Relaxed surfaces of BaAuSn3 (I4mm)

Miller indices refer to the conventional cell with roughly a = 5.0 Å, c = 11.0 Å. A slab's termination, or an adsorbate's site, needn't be the most stable one. Unless it was free, the lattice is the bulk crystal's, which may come from another functional.

A (112) slab (5 Au, 5 Ba and 15 Sn atoms), relaxed in LDA with the first 7 atoms held:
25
Lattice="6.4881 0 0 0 7.0262 0 0 0 29.055" pbc="T T F"
Sn 3.587 3.513 12.294
Au 5.936 0 13.807
Sn 4.007 1.757 14.654
Ba 0.786 3.513 14.669
Sn 4.007 5.27 14.654
Sn 1.685 0 15.248
Au 4.034 3.513 16.761
Sn 1.265 1.981 8.537
Sn 1.265 5.045 8.537
Au 3.075 0 8.613
Ba 4.469 3.513 8.932
Sn 5.647 0 9.131
Au 1.33 3.513 10.876
Sn 5.938 1.71 11.65
Sn 5.938 5.317 11.65
Ba 2.667 0 11.753
Ba 5.39 0 17.53
Sn 2.081 1.771 17.619
Sn 2.081 5.255 17.619
Sn 6.231 3.513 18.307
Au 2.246 0 19.705
Ba 3.472 3.513 20.442
Sn 0.308 1.741 20.682
Sn 0.308 5.285 20.682
Sn 4.558 0 21.055

A (100) slab (6 Au, 6 Ba and 18 Sn atoms), relaxed in LDA:
30
Lattice="4.9683 0 0 0 10.9093 0 0 0 28.2208" pbc="T T F"
Sn 2.484 8.255 7.746
Sn 0 6.602 7.824
Sn 2.484 2.841 7.953
Ba 0 10.891 8.112
Au 0 3.967 8.226
Sn 0 8.121 10.343
Sn 2.484 1.031 10.358
Ba 2.484 5.492 10.418
Au 2.484 9.267 10.354
Sn 0 2.613 10.495
Sn 2.484 2.684 12.866
Au 0 3.856 12.9
Sn 0 6.51 12.881
Sn 2.484 8.125 12.852
Ba 0 10.826 12.871
Sn 2.484 1.055 15.34
Au 2.484 9.311 15.321
Sn 0 2.67 15.368
Ba 2.484 5.372 15.35
Sn 0 8.138 15.355
Sn 2.484 8.068 17.726
Ba 0 0.038 17.802
Sn 2.484 2.666 17.878
Au 0 3.813 17.867
Sn 0 6.486 17.863
Au 2.484 9.422 19.995
Ba 2.484 5.436 20.109
Sn 0 8.295 20.268
Sn 2.484 1.147 20.397
Sn 0 2.801 20.475

A (103) slab (5 Au, 5 Ba and 15 Sn atoms), relaxed in LDA with the first 8 atoms held:
25
Lattice="4.9683 0 0 -2.4842 9.2354 0 0 0 29.0048" pbc="T T F"
Sn 2.484 4.82 12.302
Sn 0 2.815 13.769
Sn 2.484 9.083 13.92
Ba 0 6.446 14.524
Au 2.484 3.502 14.707
Sn 2.484 0.811 15.236
Sn 2.484 8.041 16.703
Sn 2.484 5.074 16.854
Sn 0.001 7.743 7.843
Sn 2.484 1.446 7.973
Ba 2.484 5.046 8.736
Au -0.001 2.103 9.01
Sn 2.485 8.659 9.265
Sn 0 6.886 10.754
Sn -0.001 3.883 10.957
Ba 2.485 1.158 11.604
Au 2.484 7.497 11.783
Ba 0 2.399 17.424
Au 0 8.854 17.7
Sn 0 6.114 18.127
Sn 2.484 3.96 19.706
Sn 2.488 1.05 19.98
Ba 2.485 7.721 20.147
Au 0 4.55 20.328
Sn 0.004 2.034 21.381

A (110) slab (8 Au, 8 Ba and 24 Sn atoms), relaxed in LDA:
40
Lattice="7.0262 0 0 0 10.9093 0 0 0 29.8525" pbc="T T F"
Sn 3.513 9.639 7.959
Ba 0 0.034 8.232
Au 3.513 1.248 8.684
Sn 1.587 2.927 9.53
Sn 5.439 2.927 9.53
Sn 1.758 8.102 9.654
Sn 5.269 8.102 9.654
Sn 3.513 4.406 11.221
Au 0 1.614 11.425
Ba 0 5.544 11.435
Sn 0 9.844 11.418
Au 3.513 7.065 11.501
Ba 3.513 0 11.581
Sn 1.791 2.759 13.111
Sn 5.235 2.759 13.111
Sn 1.748 8.245 13.206
Sn 5.278 8.245 13.206
Sn 0 4.397 14.847
Au 3.513 1.603 14.93
Ba 3.513 5.491 14.864
Au 0 7.058 14.923
Ba 0 0.036 14.989
Sn 3.513 9.851 15.005
Sn 1.765 2.79 16.647
Sn 5.261 2.79 16.647
Sn 1.722 8.214 16.741
Sn 5.304 8.214 16.741
Ba 0 5.455 18.272
Ba 3.513 0.089 18.418
Au 0 1.61 18.351
Sn 3.513 4.39 18.434
Au 3.513 7.068 18.428
Sn 0 9.861 18.631
Sn 1.756 2.647 20.198
Sn 5.271 2.647 20.198
Sn 1.926 8.382 20.323
Sn 5.1 8.382 20.323
Au 0 6.703 21.169
Ba 3.513 5.489 21.62
Sn 0 4.185 21.893
